Relaxed structures from a DFT study of Zr on Ga's site at the extrinsic stacking fault on (111) in GaAs (F-43m)

They can include metastable forms, forms that only their symmetry keeps from distorting, and reference structures, such as a clean host or a free molecule. Many lattices were held, and may come from another functional. Learned potentials proposed many of the starting structures, and made any amorphous part.

A periodic cell with the fault and a point defect at one site (84 As, 83 Ga and 1 Zr atoms, charge +1), relaxed in r2SCAN:
168
Lattice="12.0318 -6.9465 0 0 13.8931 0 0 0 22.9622" pbc="T T T"
As 10.024 -3.473 2.427
As 4.011 0 2.435
As 8.022 -0.002 2.431
As 12.029 0 2.426
As 2.007 3.471 2.434
As 6.015 3.471 2.434
As 10.03 3.474 2.427
As 4.011 6.946 2.43
As 8.025 6.947 2.427
As 2.006 10.414 2.427
As 6.016 10.415 2.427
As -0.001 13.891 2.428
Ga 8.021 -4.632 3.242
Ga 12.028 -4.631 3.234
Ga 6.017 -1.164 3.235
Ga 10.027 -1.159 3.244
Ga 8.026 2.316 3.235
Ga 2.002 5.79 3.234
Ga 6.02 5.79 3.234
Ga 10.027 5.788 3.243
Ga 0 9.26 3.242
Ga 4.011 9.261 3.244
Ga 2.005 12.729 3.234
Ga 4.011 2.314 3.254
As 8.022 -4.631 5.7
As 12.016 -4.624 5.693
As 6.019 -1.177 5.694
As 10.027 -1.158 5.703
As 4.013 2.314 5.729
As 8.039 2.323 5.694
As 1.992 5.799 5.693
As 6.033 5.799 5.693
As 10.03 5.79 5.703
As 0.001 9.261 5.7
As 4.011 9.26 5.703
As 2.005 12.716 5.693
Ga 8.028 -2.32 6.527
Ga 12.03 -2.314 6.526
Ga 1.976 1.139 6.476
Ga 6.05 1.139 6.478
Ga 10.034 1.155 6.527
Ga 8.028 4.634 6.526
Ga 12.028 4.625 6.526
Ga 4.013 4.667 6.476
Ga 2.005 8.111 6.526
Ga 6.019 8.111 6.527
Ga 10.021 8.103 6.526
Ga 4.012 11.572 6.527
As 8.042 -2.335 8.999
As 12.027 -2.311 8.998
As 1.869 1.078 8.958
As 6.154 1.079 8.959
As 10.054 1.15 9
As 8.03 4.636 8.999
As 12.013 4.613 8.998
As 4.012 4.79 8.958
As 2 8.131 8.998
As 6.023 8.131 8.999
As 10.002 8.097 8.998
As 4.013 11.57 8.999
Zr 4.012 2.316 9.739
Ga 8.023 -4.631 9.839
Ga 11.963 -4.613 9.844
Ga 6.037 -1.226 9.845
Ga 10.024 -1.156 9.836
Ga 8.091 2.333 9.844
Ga 1.957 5.841 9.844
Ga 6.067 5.84 9.844
Ga 10.031 5.791 9.835
Ga 0.001 9.263 9.839
Ga 4.011 9.258 9.836
Ga 1.987 12.666 9.844
As 8.022 -4.631 12.287
As 12.024 -4.634 12.289
As 6.025 -1.164 12.29
As 10.03 -1.159 12.285
As 4.012 2.316 12.344
As 8.032 2.312 12.29
As 2.004 5.799 12.289
As 6.018 5.799 12.29
As 10.025 5.788 12.284
As 0 9.263 12.287
As 4.011 9.265 12.285
As 1.999 12.729 12.29
Ga 10.02 -3.471 13.118
Ga 4.011 -0.039 13.133
Ga 8.029 -0.004 13.117
Ga 12.027 0.005 13.118
Ga 1.973 3.493 13.132
Ga 6.051 3.493 13.133
Ga 10.033 3.477 13.119
Ga 12.025 6.943 13.116
Ga 4.011 6.955 13.117
Ga 8.027 6.951 13.118
Ga 2.004 10.413 13.118
Ga 6.017 10.413 13.119
As 10.025 -3.472 15.581
As 4.011 -0.006 15.59
As 8.023 -0.001 15.581
As 12.03 0.001 15.581
As 2.001 3.476 15.59
As 6.022 3.476 15.59
As 10.029 3.474 15.582
As 4.011 6.948 15.58
As 8.024 6.948 15.581
As 2.005 10.417 15.581
As 6.016 10.418 15.581
As -0.001 13.892 15.579
Ga 8.022 -4.631 16.402
Ga 12.026 -4.634 16.402
Ga 6.023 -1.162 16.404
Ga 10.028 -1.158 16.403
Ga 4.012 2.315 16.396
Ga 8.029 2.313 16.404
Ga 2.005 5.796 16.402
Ga 6.018 5.796 16.403
Ga 10.027 5.788 16.402
Ga 0.001 9.261 16.403
Ga 4.011 9.263 16.403
Ga 2 12.731 16.403
As 4.01 2.314 18.848
As 8.021 -4.632 18.853
As 6.016 -1.159 18.854
As 10.027 -1.16 18.854
As -0.001 2.313 18.852
As 8.021 2.314 18.854
As 2.005 5.788 18.853
As 6.015 5.788 18.853
As 10.025 5.787 18.853
As 0 9.26 18.853
As 4.01 9.262 18.853
As 2.004 12.733 18.853
Ga 4.01 -2.316 19.668
Ga 8.022 -2.317 19.668
Ga 2.006 1.157 19.666
Ga 6.015 1.156 19.667
Ga 10.027 1.156 19.668
Ga 0.001 4.629 19.667
Ga 4.01 4.629 19.666
Ga 8.021 4.63 19.668
Ga 12.031 4.629 19.667
Ga 2.006 8.104 19.667
Ga 6.016 8.104 19.667
Ga 10.025 8.103 19.667
As 4.01 -2.315 22.123
As 8.021 -2.317 22.121
As 2.005 1.156 22.121
As 6.015 1.156 22.122
As 10.026 1.155 22.122
As 0.002 4.627 22.122
As 4.01 4.629 22.121
As 8.019 4.628 22.123
As 2.005 8.102 22.121
As 6.015 8.102 22.121
As 10.026 8.103 22.12
As 0 11.575 22.121
Ga 10.026 -3.475 22.933
Ga 4.01 0.001 22.938
Ga 8.021 -0.002 22.936
Ga 2.007 3.47 22.937
Ga 6.014 3.47 22.937
Ga 10.027 3.472 22.933
Ga 0 6.944 22.932
Ga 4.011 6.945 22.935
Ga 8.022 6.945 22.933
Ga 2.005 10.417 22.933
Ga 6.015 10.418 22.932
Ga 0 13.891 22.933

A periodic cell with the fault and a point defect at one site (84 As, 83 Ga and 1 Zr atoms, charge +1), relaxed in r2SCAN:
168
Lattice="12.0318 -6.9465 0 0 13.8931 0 0 0 22.9622" pbc="T T T"
As 6.017 -3.475 2.435
As 10.027 -3.475 2.435
As 0 -0.001 2.433
As 4.011 -0.001 2.435
As 8.021 -0.001 2.429
As 2.006 3.472 2.435
As 6.015 3.472 2.435
As 10.027 3.472 2.435
As 0 6.947 2.435
As 4.011 6.946 2.429
As 8.021 6.946 2.435
As 2.005 10.419 2.435
Ga 8.022 -4.632 3.248
Ga 2.006 -1.158 3.247
Ga 6.018 -1.158 3.244
Ga 10.026 -1.157 3.244
Ga 0.001 2.315 3.247
Ga 4.011 2.315 3.248
Ga 8.021 2.313 3.244
Ga 2.007 5.789 3.244
Ga 6.015 5.789 3.244
Ga 10.027 5.788 3.247
Ga 0 9.262 3.248
Ga 4.011 9.259 3.244
As 8.02 -4.631 5.704
As 2.007 -1.159 5.704
As 6.02 -1.157 5.7
As 10.023 -1.156 5.699
As 0.001 2.317 5.704
As 4.013 2.316 5.704
As 8.02 2.31 5.699
As 2.009 5.791 5.699
As 6.012 5.789 5.699
As 10.025 5.787 5.704
As 0 9.259 5.704
As 4.012 9.257 5.7
Ga 10.025 -5.788 6.517
Ga 4.018 -2.32 6.508
Ga 8.023 -2.316 6.523
Ga 2.009 1.159 6.517
Ga 6.016 1.156 6.523
Ga 10.026 1.158 6.523
Ga 0.001 4.639 6.507
Ga 4.01 4.631 6.523
Ga 8.015 4.626 6.507
Ga 2.006 8.105 6.523
Ga 6.017 8.103 6.523
Ga 0.001 11.574 6.517
As 10.02 -5.786 8.994
As 4.03 -2.327 8.978
As 8.021 -2.316 8.996
As 2.012 1.161 8.993
As 6.016 1.157 8.996
As 10.026 1.157 8.996
As 4.01 4.631 8.996
As 8.002 4.62 8.978
As 0 4.652 8.978
As 2.005 8.103 8.996
As 6.016 8.103 8.996
As 0.001 11.569 8.993
Ga 8.014 -4.628 9.816
Ga 2.024 -1.169 9.759
Ga 6.019 -1.155 9.814
Ga 10.021 -1.157 9.814
Ga 0 2.337 9.759
Ga 4.017 2.319 9.816
Ga 8.022 2.31 9.814
Ga 2.009 5.79 9.814
Ga 6.012 5.792 9.814
Ga 10.007 5.777 9.758
Ga -0.001 9.253 9.816
Ga 4.009 9.256 9.814
As 2.115 -1.221 12.233
As 0.001 2.441 12.232
As 9.916 5.723 12.232
As 8.016 -4.629 12.274
As 6.037 -1.167 12.271
As 10.021 -1.136 12.271
As 4.017 2.319 12.274
As 8.003 2.3 12.271
As 2.009 5.811 12.271
As 5.994 5.781 12.271
As 4.028 9.247 12.271
As 0 9.255 12.274
Ga 6.014 -3.473 13.112
Ga 9.985 -3.428 13.118
Ga 4.071 0.013 13.119
Ga 8.02 -0.001 13.114
Ga 10.007 3.412 13.119
Ga 2.048 3.519 13.119
Ga 6.018 3.474 13.112
Ga -0.001 6.943 13.112
Ga 4.01 6.946 13.114
Ga 7.96 6.959 13.119
Ga 2.024 10.36 13.118
Zr 0 13.891 13.111
As 6.016 -3.474 15.577
As 10.02 -3.466 15.581
As 4.021 0 15.582
As 8.021 -0.001 15.578
As 2.011 3.481 15.582
As 6.016 3.473 15.577
As 10.022 3.462 15.582
As 0 6.945 15.577
As 4.011 6.946 15.578
As 8.01 6.946 15.582
As 2.01 10.409 15.581
As 0.001 -0.001 15.696
Ga 8.017 -4.63 16.407
Ga 2.054 -1.187 16.437
Ga 6.025 -1.163 16.407
Ga 10.026 -1.149 16.407
Ga 4.015 2.317 16.407
Ga 8.013 2.309 16.407
Ga 0 2.369 16.436
Ga 2.006 5.798 16.407
Ga 6.007 5.783 16.407
Ga 9.98 5.76 16.437
Ga 0 9.256 16.406
Ga 4.019 9.256 16.407
As 8.019 -4.631 18.855
As 6.018 -1.16 18.857
As 10.026 -1.156 18.857
As 0 2.326 18.878
As 4.012 2.315 18.855
As 8.019 2.313 18.856
As 2.005 5.79 18.856
As 6.013 5.786 18.857
As 10.016 5.782 18.878
As 0 9.259 18.855
As 4.013 9.259 18.857
As 2.015 12.728 18.878
Ga 10.021 -5.787 19.675
Ga 4.023 -2.324 19.685
Ga 8.023 -2.316 19.674
Ga 2.011 1.16 19.675
Ga 6.016 1.155 19.674
Ga 10.025 1.158 19.674
Ga 0 4.645 19.685
Ga 4.008 4.631 19.674
Ga 8.009 4.623 19.685
Ga 2.007 8.105 19.674
Ga 6.016 8.101 19.674
Ga 0 11.57 19.676
As 10.026 -5.789 22.127
As 4.013 -2.318 22.134
As 8.022 -2.317 22.126
As 2.006 1.157 22.127
As 6.015 1.156 22.126
As 10.026 1.158 22.125
As 0 4.634 22.134
As 4.01 4.63 22.125
As 8.018 4.628 22.134
As 2.005 8.104 22.126
As 6.017 8.103 22.126
As 0 11.576 22.127
Ga 6.019 -3.476 22.944
Ga 10.026 -3.473 22.943
Ga 0 -0.001 22.94
Ga 4.011 -0.001 22.943
Ga 8.021 -0.001 22.939
Ga 2.006 3.473 22.943
Ga 6.013 3.471 22.944
Ga 10.026 3.472 22.943
Ga 0 6.95 22.944
Ga 4.011 6.946 22.939
Ga 8.021 6.946 22.943
Ga 2.006 10.418 22.943

A periodic cell with the fault and a point defect at one site (84 As, 83 Ga and 1 Zr atoms, charge +1), relaxed in r2SCAN:
168
Lattice="12.0318 -6.9465 0 0 13.8931 0 0 0 22.9622" pbc="T T T"
As 6.017 -3.474 2.428
As 10.008 -3.463 2.41
As 4.018 -0.005 2.422
As 8.021 -0.001 2.428
As 2.005 3.481 2.423
As 6.034 3.483 2.409
As 10.026 3.472 2.428
As 0.001 6.947 2.427
As 4.011 6.946 2.428
As 8.021 6.946 2.427
As 12.024 6.942 2.422
As 2.006 10.399 2.409
Ga 12.014 -4.621 3.187
Ga 6.023 -1.162 3.246
Ga 10.029 -1.153 3.243
Ga 4.029 2.326 3.187
Ga 8.025 2.312 3.243
Ga 12.028 2.314 3.243
Ga 2.006 5.796 3.245
Ga 6.015 5.793 3.243
Ga 10.02 5.784 3.246
Ga 4.016 9.261 3.243
Ga 8.018 9.258 3.243
Ga 2.005 12.715 3.186
As 11.924 -4.569 5.663
As 6.023 -1.162 5.706
As 10.01 -1.143 5.702
As 8.042 2.322 5.702
As 12.029 2.293 5.702
As 4.119 2.378 5.663
As 2.006 5.796 5.705
As 6.034 5.803 5.702
As 10.02 5.784 5.705
As 4.016 9.24 5.702
As 8.001 9.269 5.702
As 2.005 12.611 5.662
Ga 8.025 -2.317 6.545
Ga 12.014 -2.257 6.549
Zr 2.005 1.158 6.547
Ga 10.027 1.158 6.547
Ga 8.019 4.629 6.545
Ga 2.007 8.107 6.545
Ga 6.016 8.104 6.546
Ga 9.968 8.09 6.55
Ga 6.075 1.143 6.551
Ga 11.991 4.586 6.55
Ga 4.029 4.69 6.55
Ga 4.053 11.533 6.55
As 8.022 -2.316 9.01
As 12.028 -2.305 9.013
As 6.027 1.156 9.014
As 10.027 1.157 9.011
As 4.016 4.64 9.014
As 8.021 4.63 9.01
As 12.026 4.622 9.013
As 2.006 8.105 9.009
As 6.016 8.104 9.011
As 10.016 8.102 9.013
As 4.018 11.569 9.013
As 2.006 1.157 9.131
Ga 8.014 -4.627 9.839
Ga 6.021 -1.161 9.839
Ga 10.018 -1.154 9.84
Ga 8.03 2.319 9.84
Ga 2.006 5.794 9.838
Ga 6.024 5.794 9.839
Ga 10.022 5.785 9.839
Ga 0 9.253 9.839
Ga 4.011 9.252 9.84
Ga 11.984 -4.603 9.868
Ga 4.059 2.343 9.869
Ga 2.006 12.679 9.868
As 8.02 -4.631 12.287
As 12.023 -4.626 12.307
As 6.019 -1.159 12.286
As 10.025 -1.157 12.287
As 4.021 2.32 12.307
As 8.024 2.316 12.287
As 2.006 5.791 12.285
As 6.018 5.79 12.287
As 10.025 5.787 12.285
As 0 9.26 12.287
As 4.011 9.259 12.287
As 2.006 12.723 12.307
Ga 10.015 -3.467 13.121
Ga 4.016 -0.004 13.111
Ga 8.022 0.002 13.112
Ga 12.03 -0.001 13.11
Ga 2.005 3.479 13.111
Ga 6.028 3.479 13.12
Ga 10.028 3.471 13.111
Ga 4.013 6.945 13.111
Ga 8.021 6.948 13.112
Ga 12.027 6.943 13.11
Ga 2.005 10.405 13.121
Ga 6.015 10.418 13.11
As 6.015 -3.474 15.575
As 10.024 -3.472 15.583
As 0.001 0 15.574
As 4.012 -0.001 15.576
As 8.021 0.001 15.577
As 2.006 3.473 15.576
As 6.02 3.475 15.582
As 10.029 3.473 15.576
As 0 6.945 15.575
As 4.012 6.945 15.576
As 8.023 6.947 15.576
As 2.006 10.415 15.583
Ga 2.006 -1.159 16.392
Ga 6.017 -1.159 16.392
Ga 10.027 -1.155 16.396
Ga 0 2.315 16.392
Ga 4.013 2.316 16.392
Ga 8.025 2.315 16.396
Ga 2.006 5.789 16.392
Ga 6.018 5.791 16.396
Ga 10.028 5.789 16.392
Ga -0.001 9.259 16.396
Ga 4.014 9.259 16.396
Ga 8.019 9.262 16.396
As 8.02 -4.631 18.849
As 2.006 -1.158 18.846
As 6.016 -1.158 18.844
As 10.027 -1.157 18.848
As 0.001 2.315 18.846
As 4.012 2.315 18.845
As 8.023 2.315 18.848
As 2.005 5.787 18.844
As 6.017 5.789 18.848
As 10.028 5.789 18.844
As 0 9.26 18.848
As 4.012 9.26 18.848
Ga 10.027 -5.789 19.657
Ga 4.011 -2.316 19.657
Ga 8.02 -2.314 19.657
Ga 2.007 1.158 19.658
Ga 6.017 1.157 19.657
Ga 10.027 1.158 19.663
Ga 0.001 4.63 19.657
Ga 4.011 4.631 19.657
Ga 8.025 4.632 19.656
Ga 2.007 8.102 19.656
Ga 6.017 8.103 19.663
Ga 0.001 11.577 19.656
As 10.025 -5.789 22.114
As 4.012 -2.317 22.114
As 8.016 -2.313 22.112
As 2.006 1.157 22.116
As 6.018 1.157 22.114
As 10.027 1.157 22.12
As 0 4.632 22.114
As 4.012 4.632 22.113
As 8.027 4.633 22.112
As 2.006 8.098 22.112
As 6.016 8.104 22.12
As 0 11.576 22.113
Ga 6.016 -3.474 22.93
Ga 10.022 -3.47 22.914
Ga -0.001 -0.001 22.922
Ga 4.013 -0.001 22.923
Ga 8.022 0.001 22.931
Ga 2.006 3.475 22.923
Ga 6.022 3.476 22.914
Ga 10.028 3.473 22.93
Ga 0.001 6.946 22.929
Ga 4.012 6.945 22.93
Ga 8.022 6.947 22.93
Ga 2.006 10.413 22.914

A periodic cell with the fault and a point defect at one site (84 As, 83 Ga and 1 Zr atoms, charge +1), relaxed in r2SCAN:
168
Lattice="12.0318 -6.9465 0 0 13.8931 0 0 0 22.9622" pbc="T T T"
As 6.017 -3.473 2.439
As 10.028 -3.474 2.44
As 0 -0.001 2.442
As 4.012 -0.001 2.438
As 8.023 -0.001 2.443
As 2.006 3.473 2.438
As 6.017 3.473 2.438
As 10.027 3.472 2.44
As 0.002 6.945 2.439
As 4.012 6.946 2.443
As 8.022 6.945 2.44
As 2.007 10.42 2.44
Ga 8.022 -4.632 3.253
Ga 2.007 -1.158 3.256
Ga 6.017 -1.159 3.255
Ga 10.029 -1.159 3.255
Ga 0.002 2.315 3.255
Ga 4.012 2.315 3.253
Ga 8.023 2.315 3.256
Ga 2.006 5.788 3.256
Ga 6.017 5.788 3.256
Ga 10.027 5.787 3.255
Ga 0.001 9.261 3.253
Ga 4.012 9.263 3.255
As 8.022 -4.632 5.706
As 2.006 -1.157 5.71
As 6.017 -1.158 5.71
As 10.029 -1.159 5.707
As 0.002 2.314 5.71
As 4.012 2.315 5.707
As 8.021 2.314 5.71
As 2.007 5.787 5.71
As 6.016 5.787 5.71
As 10.027 5.787 5.707
As 0.001 9.261 5.706
As 4.012 9.263 5.707
Ga 10.027 -5.79 6.525
Ga 4.012 -2.316 6.528
Ga 8.024 -2.316 6.525
Ga 2.008 1.158 6.529
Ga 6.016 1.158 6.529
Ga 10.029 1.157 6.525
Ga 0.001 4.63 6.528
Ga 4.012 4.629 6.529
Ga 8.023 4.63 6.528
Ga 2.007 8.105 6.525
Ga 6.017 8.104 6.525
Ga 0 11.576 6.525
As 4.012 -2.317 8.998
As 8.026 -2.318 8.995
As 2.008 1.158 9.002
As 6.016 1.158 9.002
As 10.031 1.155 8.995
As 0 4.63 8.998
As 4.012 4.628 9.002
As 8.023 4.63 8.999
As 12.029 4.628 8.995
As 2.007 8.107 8.995
As 6.017 8.107 8.995
As 10.024 8.101 8.995
Ga 8.022 -4.632 9.812
Ga 12.028 -4.634 9.804
Ga 6.021 -1.162 9.805
Ga 10.027 -1.159 9.814
Ga 4.012 2.314 9.824
Ga 8.027 2.313 9.805
Ga 2.005 5.793 9.804
Ga 6.017 5.792 9.805
Ga 10.027 5.788 9.814
Ga 0.001 9.261 9.812
Ga 4.011 9.261 9.814
Ga 2.002 12.731 9.805
As 8.023 -4.631 12.268
As 12.017 -4.639 12.261
As 6.033 -1.169 12.261
As 10.03 -1.159 12.271
As 4.013 2.315 12.295
As 8.04 2.307 12.261
As 2.005 5.807 12.261
As 6.019 5.807 12.261
As 10.027 5.788 12.271
As 0.002 9.262 12.268
As 4.012 9.263 12.271
As 1.992 12.725 12.261
Ga 4.012 -0.037 13.043
Ga 1.976 3.49 13.043
Ga 6.049 3.491 13.044
Ga 10.022 -3.472 13.093
Ga 8.027 -0.003 13.093
Ga 12.028 0.005 13.094
Ga 10.034 3.474 13.094
Ga 12.028 6.943 13.094
Ga 4.012 6.951 13.092
Ga 8.027 6.951 13.094
Ga 2.005 10.413 13.093
Ga 6.019 10.412 13.094
As 4.012 -0.158 15.525
As 1.871 3.551 15.525
As 6.155 3.552 15.526
As 10.002 -3.466 15.566
As 8.03 -0.005 15.565
As 12.014 0.019 15.566
As 10.054 3.48 15.566
As 12.026 6.942 15.566
As 4.012 6.954 15.565
As 8.042 6.964 15.566
As 2.001 10.393 15.566
As 6.024 10.393 15.566
Zr 4.013 2.315 16.308
Ga 8.023 -4.632 16.408
Ga 11.964 -4.649 16.411
Ga 6.068 -1.21 16.411
Ga 10.032 -1.16 16.403
Ga 8.092 2.297 16.413
Ga 10.025 5.786 16.404
Ga 1.988 5.857 16.411
Ga 6.037 5.857 16.412
Ga 0.002 9.262 16.408
Ga 4.012 9.265 16.403
Ga 1.957 12.684 16.411
As 8.023 -4.631 18.857
As 12.024 -4.629 18.859
As 6.02 -1.168 18.859
As 10.027 -1.157 18.854
As 4.013 2.315 18.918
As 8.033 2.318 18.86
As 2 5.795 18.859
As 6.025 5.795 18.86
As 10.031 5.79 18.854
As 0.002 9.262 18.858
As 4.013 9.259 18.854
As 2.005 12.725 18.859
Ga 8.03 -2.32 19.683
Ga 12.027 -2.312 19.679
Ga 1.973 1.138 19.697
Ga 6.052 1.137 19.697
Ga 10.036 1.154 19.683
Ga 8.031 4.635 19.68
Ga 12.028 4.626 19.683
Ga 4.013 4.67 19.698
Ga 2.007 8.112 19.683
Ga 6.019 8.112 19.683
Ga 10.022 8.101 19.683
Ga 4.013 11.569 19.679
As 10.026 -5.79 22.132
As 8.024 -2.317 22.132
As 2.002 1.154 22.141
As 6.023 1.154 22.142
As 10.029 1.157 22.132
As 0 4.631 22.129
As 4.012 4.637 22.142
As 8.025 4.632 22.129
As 2.007 8.105 22.133
As 6.018 8.105 22.133
As 0 11.576 22.132
As 4.012 11.575 22.129
Ga 6.018 -3.473 22.949
Ga 4.012 -0.006 22.948
Ga 2.003 3.475 22.948
Ga 6.022 3.475 22.948
Ga 0.003 6.946 22.949
Ga 10.029 -3.475 22.95
Ga 8.031 -0.005 22.955
Ga 10.028 3.472 22.951
Ga 8.022 6.946 22.951
Ga 12.026 6.942 22.954
Ga 4.012 6.955 22.955
Ga 2.006 10.42 22.951

A periodic cell with the fault and a point defect at one site (84 As, 83 Ga and 1 Zr atoms, charge +1), relaxed in r2SCAN:
168
Lattice="12.0318 -6.9465 0 0 13.8931 0 0 0 22.9622" pbc="T T T"
Ga 4.057 -0.026 0.025
Ga 2.006 3.524 0.025
Ga 11.989 6.921 0.027
As 6.019 -3.476 2.444
As 10.026 -3.473 2.443
As 8.025 -0.002 2.445
As 6.018 3.473 2.442
As 10.025 3.471 2.445
As 0 6.949 2.444
As 4.012 6.949 2.445
As 8.02 6.945 2.445
As 2.007 10.417 2.443
As 4.022 -0.006 2.466
As 2.006 3.484 2.466
As 12.024 6.941 2.467
Ga 8.023 -4.634 3.263
Ga 12.028 -4.628 3.264
Ga 6.03 -1.166 3.273
Ga 10.03 -1.158 3.263
Ga 4.017 2.318 3.264
Ga 8.022 2.313 3.263
Ga 2.006 5.803 3.272
Ga 6.016 5.789 3.262
Ga 10.016 5.781 3.273
Ga 0 9.263 3.263
Ga 4.013 9.263 3.263
Ga 2.007 12.728 3.264
As 8.023 -4.633 5.713
As 2.007 -1.159 5.715
As 6.021 -1.161 5.721
As 10.028 -1.159 5.714
As 0.001 2.315 5.715
As 4.013 2.315 5.715
As 8.022 2.314 5.713
As 2.007 5.792 5.72
As 6.017 5.787 5.713
As 10.025 5.786 5.72
As 0.001 9.262 5.713
As 4.012 9.262 5.713
Ga 10.027 -5.79 6.536
Ga 4.013 -2.317 6.536
Ga 8.026 -2.319 6.538
Ga 2.007 1.157 6.533
Ga 6.019 1.157 6.536
Ga 10.028 1.157 6.533
Ga 0.001 4.631 6.536
Ga 4.013 4.631 6.536
Ga 8.02 4.628 6.538
Ga 2.007 8.108 6.538
Ga 6.017 8.103 6.532
Ga 0.001 11.576 6.536
As 10.028 -5.791 9.003
As 4.012 -2.317 9.003
As 8.024 -2.318 9.004
As 2.006 1.157 9.001
As 6.017 1.156 9.003
As 10.027 1.156 8.999
As 0.002 4.63 9.003
As 4.011 4.63 9.003
As 8.02 4.628 9.004
As 2.007 8.105 9.004
As 6.017 8.103 8.999
As 0.001 11.576 9.003
Ga 2.006 -1.159 9.816
Ga 6.018 -1.16 9.817
Ga 10.028 -1.157 9.816
Ga 0.001 2.314 9.817
Ga 4.011 2.314 9.817
Ga 8.023 2.312 9.816
Ga 2.006 5.789 9.817
Ga 6.016 5.789 9.816
Ga 10.026 5.786 9.816
Ga -0.001 9.26 9.816
Ga 4.013 9.26 9.816
Ga 8.021 9.259 9.816
As 6.018 -1.16 12.271
As 10.028 -1.155 12.269
As 0 2.315 12.271
As 4.013 2.315 12.27
As 8.025 2.312 12.269
As 12.029 2.312 12.269
As 2.006 5.79 12.271
As 6.017 5.792 12.268
As 10.026 5.786 12.27
As 4.015 9.259 12.269
As 8.019 9.259 12.269
As 2.006 12.733 12.27
Ga 6.017 -3.475 13.091
Ga 10.021 -3.471 13.075
Ga 4.013 -0.002 13.083
Ga 8.022 -0.001 13.09
Ga 2.006 3.475 13.083
Ga 6.022 3.476 13.075
Ga 10.027 3.472 13.09
Ga 0.001 6.945 13.091
Ga 4.011 6.945 13.09
Ga 8.022 6.945 13.089
Ga 12.03 6.944 13.083
Ga 2.006 10.412 13.075
As 10.009 -3.463 15.546
As 6.035 3.483 15.546
As 2.006 10.398 15.546
As 6.018 -3.475 15.565
As 4.019 -0.005 15.559
As 8.023 -0.001 15.563
As 2.006 3.482 15.559
As 10.026 3.472 15.563
As 0.001 6.947 15.564
As 4.012 6.947 15.563
As 8.021 6.945 15.563
As 12.025 6.942 15.559
Ga 12.015 -4.621 16.325
Ga 4.029 2.325 16.326
Ga 2.007 12.714 16.325
Ga 6.025 -1.163 16.383
Ga 10.03 -1.153 16.382
Ga 8.025 2.311 16.382
Ga 12.028 2.315 16.382
Ga 2.007 5.797 16.383
Ga 6.016 5.792 16.382
Ga 10.021 5.784 16.382
Ga 4.017 9.261 16.382
Ga 8.02 9.257 16.382
As 11.92 -4.566 18.8
As 6.025 -1.163 18.841
As 10.011 -1.143 18.841
As 8.042 2.322 18.84
As 12.028 2.294 18.841
As 4.125 2.381 18.801
As 2.006 5.798 18.841
As 6.034 5.803 18.84
As 10.019 5.784 18.841
As 4.017 9.24 18.841
As 8.002 9.268 18.841
As 2.006 12.604 18.8
Ga 8.026 -2.318 19.677
Ga 12.017 -2.255 19.681
Ga 6.077 1.14 19.682
Zr 2.007 1.158 19.661
Ga 10.027 1.157 19.678
Ga 8.019 4.628 19.677
Ga 11.988 4.587 19.683
Ga 4.027 4.692 19.682
Ga 2.007 8.109 19.677
Ga 6.017 8.103 19.678
Ga 9.968 8.087 19.682
Ga 4.057 11.533 19.682
As 8.022 -2.316 22.129
As 12.026 -2.309 22.132
As 6.026 1.159 22.133
As 10.027 1.157 22.13
As 4.018 4.638 22.133
As 8.023 4.63 22.129
As 12.03 4.622 22.134
As 2.007 8.104 22.129
As 6.018 8.104 22.13
As 10.019 8.106 22.133
As 4.014 11.568 22.133
As 2.007 1.157 22.255
Ga 6.024 -3.478 22.956
Ga 10.022 -3.47 22.956
Ga 8.03 -0.004 22.957
Ga 6.022 3.476 22.955
Ga 10.021 3.468 22.957
Ga 8.016 6.942 22.957
Ga 0.001 6.954 22.956
Ga 4.013 6.955 22.957
Ga 2.007 10.414 22.956
